Relaxed structures from a DFT study of an O vacancy holding one H in amorphous In-Ga-Zn oxide (In:Ga:Zn = 1:1:4)

They can include metastable forms and reference structures, such as a clean host or a free molecule. Learned potentials proposed many of the starting structures, and made any amorphous part.

A periodic cell (Ga12HIn12O83Zn48, charge +1), relaxed in r2SCAN:
156
Lattice="12.4251 0 0 0 12.4251 0 0 0 12.4251" pbc="T T T"
Zn 5.881 1.234 0.09
Zn 5.995 9.38 0.28
O 4.23 0.397 0.374
O 9.682 10.161 0.437
Zn 10.766 3.237 0.567
Zn 3.917 4.688 0.639
O 2.27 10.739 0.67
O 1.934 3.675 0.835
Ga 10.542 8.566 0.822
Zn 7.68 3.856 0.962
O 11.126 5.138 1.037
Ga 1.044 12.21 1.011
In 0.813 5.605 1.053
O 2.791 6.317 1.106
O 4.373 8.525 1.101
O 12.344 8.62 1.209
Zn 7.592 6.864 1.306
O 11.629 12.069 1.277
O 8.761 0.365 1.508
O 6.418 2.379 1.55
O 9.469 7.393 1.738
Zn 8.433 10.851 1.762
O 6.755 10.044 1.971
Zn 3.795 0.648 2.229
O 1.77 0.905 2.203
O 10.532 2.339 2.19
Zn 3.396 9.891 2.193
Ga 1.965 2.729 2.418
Ga 10.456 0.52 2.485
Zn 5.152 3.649 2.542
In 4.124 6.987 2.615
Zn 7.667 1.46 2.67
O 8.272 4.623 2.654
Zn 10.642 6.092 2.695
O 6.299 6.841 2.841
O 0.302 6.474 2.962
O 3.703 2.404 3.128
In 0.672 8.559 3.31
Zn 6.731 8.686 3.298
O 3.922 11.456 3.259
Zn 9.572 3.515 3.426
O 9.546 11.148 3.387
O 2.843 8.478 3.507
O 0.835 10.672 3.494
O 0.992 3.622 3.632
H 3.441 4.78 3.787
Zn 7.191 5.356 4.06
O 11.222 0.629 4.188
O 3.285 5.665 4.154
O 11.239 8.884 4.232
Zn 1.203 5.413 4.339
O 8.108 1.928 4.401
O 9.896 6.169 4.441
Zn 5.349 11.049 4.411
Zn 2.139 11.78 4.378
O 5.745 3.977 4.475
In 11.474 10.97 4.635
Zn 12.424 2.327 4.713
O 8.192 8.714 4.743
O 5.392 9.098 4.782
Ga 8.519 10.618 4.819
O 10.682 3.33 4.939
Ga 9.91 7.9 5.007
O 1.658 1.083 5.13
Zn 3.269 2.15 5.054
O 6.988 11.561 5.21
Zn 9.788 1.538 5.283
Zn 6.515 2.327 5.491
Zn 10.872 5.085 5.721
In 3.416 8.781 5.662
O 4.855 1.406 6.032
In 4.727 5.052 6.035
O 0.32 5.773 6.047
O 6.988 5.926 5.995
O 1.352 8.642 6.015
O 3.094 10.906 5.97
O 3.005 3.769 6.235
In 6.52 7.952 6.227
O 9.735 10.639 6.174
O 4.5 7.096 6.437
O 12.409 11.554 6.489
O 0.226 2.855 6.827
Zn 0.003 7.599 6.833
O 10.4 7.796 6.809
Zn 1.387 10.32 6.996
O 10.274 1.203 7.063
Zn 7.031 11.374 7.134
Zn 4.106 12.161 7.08
In 0.905 0.937 7.169
O 7.323 2.932 7.231
Zn 7.932 4.831 7.338
In 1.407 4.549 7.426
O 9.849 4.898 7.399
O 7.212 9.408 7.51
Zn 10.713 11.804 7.497
Zn 4.103 2.529 7.574
Zn 9.203 9.125 7.743
Zn 10.984 3.232 7.813
O 2.838 0.993 7.93
Zn 8.647 1.749 7.984
O 4.753 4.394 8.13
O 3.887 9.106 8.169
O 5.465 11.503 8.328
Zn 4.03 7.136 8.401
O 8.03 12.399 8.54
O 2.492 5.965 8.737
In 10.414 6.429 8.736
O 12.225 4.681 8.779
Zn 6.239 3.377 8.915
O 12.183 7.658 8.88
O 1.062 10.382 8.912
O 10.242 10.469 8.905
O 12.407 0.56 9.098
O 8.818 7.696 9.175
O 9.819 2.587 9.314
In 5.8 9.575 9.273
O 5.134 1.899 9.375
O 5.664 7.483 9.406
O 7.435 4.76 9.471
Zn 11.821 9.458 9.49
Zn 6.257 0.367 9.558
Zn 2.779 9.719 9.554
Zn 3.297 1.298 9.833
Zn 3.552 4.627 9.835
Ga 8.907 11.419 9.834
Zn 1.266 6.949 9.933
Zn 11.182 1.557 10.189
Ga 0.943 11.865 10.205
O 2.574 3.025 10.267
O 2.865 11.778 10.291
Zn 8.884 3.874 10.424
O 7.768 10.1 10.366
O 10.289 5.271 10.54
Ga 12.028 4.598 10.581
In 6.48 6.178 10.769
Ga 8.592 8.495 10.832
O 9.988 0.021 11.021
O 2.239 8.398 10.965
O 4.935 10.155 11.245
O 12.279 10.529 11.22
O 7.056 0.532 11.273
O 4.446 5.641 11.344
O 11.929 2.95 11.416
O 0.742 5.769 11.39
O 10.22 7.919 11.529
Zn 1.445 2.514 11.722
O 0.982 0.588 11.765
Ga 3.688 11.332 11.888
Zn 3.557 7.409 12.029
O 7.176 7.959 11.984
Zn 8.669 1.111 12.103
O 8.962 2.984 12.166
Ga 10.908 11.322 12.186
O 7.797 5.478 12.325
Zn 9.798 6.059 12.25
Zn 1.078 9.256 12.263

A periodic cell (Ga12HIn12O83Zn48, charge +1), relaxed in HSE06:
156
Lattice="12.4251 0 0 0 12.4251 0 0 0 12.4251" pbc="T T T"
Zn 5.871 1.238 0.097
Zn 5.997 9.371 0.276
O 4.233 0.382 0.382
O 9.698 10.176 0.436
Zn 10.761 3.257 0.564
Zn 3.926 4.701 0.635
O 2.266 10.75 0.668
O 1.913 3.681 0.849
Ga 10.533 8.575 0.804
Zn 7.687 3.859 0.963
O 11.138 5.153 1.024
In 0.82 5.598 1.036
Ga 1.052 12.229 0.987
O 2.784 6.325 1.096
O 4.366 8.529 1.107
O 12.329 8.641 1.201
Zn 7.591 6.859 1.298
O 11.641 12.085 1.266
O 8.786 0.367 1.524
O 6.427 2.373 1.555
O 9.472 7.399 1.718
Zn 8.456 10.848 1.774
O 6.782 10.023 1.955
Zn 3.78 0.637 2.233
O 1.766 0.917 2.185
O 10.537 2.358 2.19
Zn 3.391 9.892 2.199
Ga 1.972 2.735 2.423
Ga 10.48 0.545 2.47
Zn 5.153 3.636 2.558
In 4.11 6.988 2.6
Zn 7.672 1.451 2.673
O 8.248 4.611 2.67
Zn 10.672 6.132 2.678
O 6.281 6.85 2.826
O 0.322 6.485 2.934
O 3.699 2.393 3.131
In 0.656 8.57 3.276
Zn 6.721 8.69 3.3
O 3.918 11.452 3.267
Zn 9.564 3.516 3.435
O 9.539 11.125 3.409
O 2.823 8.47 3.499
O 0.826 10.66 3.52
O 1.007 3.618 3.644
H 3.458 4.801 3.787
Zn 7.152 5.365 4.053
O 3.288 5.681 4.146
O 11.214 0.619 4.176
O 11.253 8.879 4.246
Zn 1.209 5.42 4.322
O 8.099 1.916 4.408
O 9.924 6.18 4.422
Zn 2.135 11.769 4.393
O 5.724 3.986 4.506
Zn 5.308 11.035 4.468
In 11.462 10.966 4.632
Zn -0.001 2.337 4.722
O 8.189 8.702 4.749
O 5.38 9.076 4.782
Ga 8.508 10.602 4.829
O 10.679 3.33 4.946
Ga 9.912 7.902 5.005
O 1.659 1.077 5.139
Zn 3.264 2.157 5.06
O 6.976 11.529 5.23
Zn 9.791 1.536 5.274
Zn 6.516 2.339 5.506
In 3.405 8.759 5.64
Zn 10.865 5.093 5.716
O 4.85 1.409 6.039
O 0.327 5.768 6.036
O 6.984 5.939 6
O 3.132 10.887 5.965
In 4.713 5.057 6.05
O 1.38 8.632 6.061
O 2.998 3.782 6.244
In 6.51 7.95 6.223
O 9.733 10.626 6.172
O 4.495 7.097 6.437
O 12.418 11.555 6.478
O 0.231 2.85 6.834
Zn 0.004 7.589 6.826
O 10.403 7.79 6.801
Zn 1.4 10.324 6.994
O 10.267 1.194 7.055
Zn 4.106 12.163 7.105
In 0.9 0.938 7.167
O 7.34 2.935 7.239
Zn 7.04 11.353 7.156
Zn 7.935 4.838 7.343
In 1.399 4.554 7.414
O 9.854 4.915 7.403
O 7.203 9.383 7.51
Zn 10.715 11.796 7.48
Zn 4.099 2.523 7.573
Zn 9.203 9.117 7.74
Zn 10.986 3.241 7.809
O 2.824 0.991 7.933
Zn 8.66 1.74 7.992
O 4.752 4.387 8.121
O 3.894 9.107 8.204
O 5.471 11.489 8.34
Zn 4.033 7.143 8.404
O 8.035 12.396 8.552
O 2.492 5.958 8.729
In 10.415 6.437 8.733
O 12.239 4.678 8.776
Zn 6.237 3.374 8.897
O 12.174 7.656 8.88
O 1.066 10.39 8.912
O 10.24 10.469 8.901
O 12.415 0.566 9.093
O 8.826 7.689 9.167
O 9.83 2.593 9.309
In 5.791 9.562 9.274
O 5.14 1.888 9.363
O 5.671 7.478 9.418
O 7.424 4.751 9.487
Zn 11.826 9.466 9.48
Zn 6.263 0.359 9.567
Zn 2.773 9.72 9.572
Zn 3.304 1.3 9.83
Zn 3.548 4.63 9.831
Ga 8.912 11.411 9.835
Zn 1.261 6.939 9.925
Zn 11.186 1.556 10.189
Ga 0.946 11.871 10.196
O 2.6 3.021 10.292
O 2.862 11.78 10.303
Zn 8.895 3.879 10.424
O 7.77 10.093 10.354
O 10.294 5.281 10.528
Ga 12.023 4.599 10.572
In 6.477 6.169 10.769
Ga 8.578 8.485 10.815
O 9.987 0.018 11.021
O 2.225 8.391 10.969
O 4.929 10.15 11.247
O 12.281 10.542 11.214
O 7.052 0.536 11.287
O 4.454 5.646 11.337
O 11.927 2.959 11.411
O 0.737 5.761 11.383
O 10.204 7.93 11.52
O 0.98 0.598 11.749
Zn 1.439 2.532 11.723
Ga 3.69 11.329 11.889
Zn 3.556 7.413 12.026
O 7.171 7.946 11.967
Zn 8.666 1.104 12.11
O 8.964 2.98 12.164
Zn 9.8 6.069 12.241
Ga 10.917 11.332 12.184
O 7.799 5.479 12.319
Zn 1.073 9.274 12.258
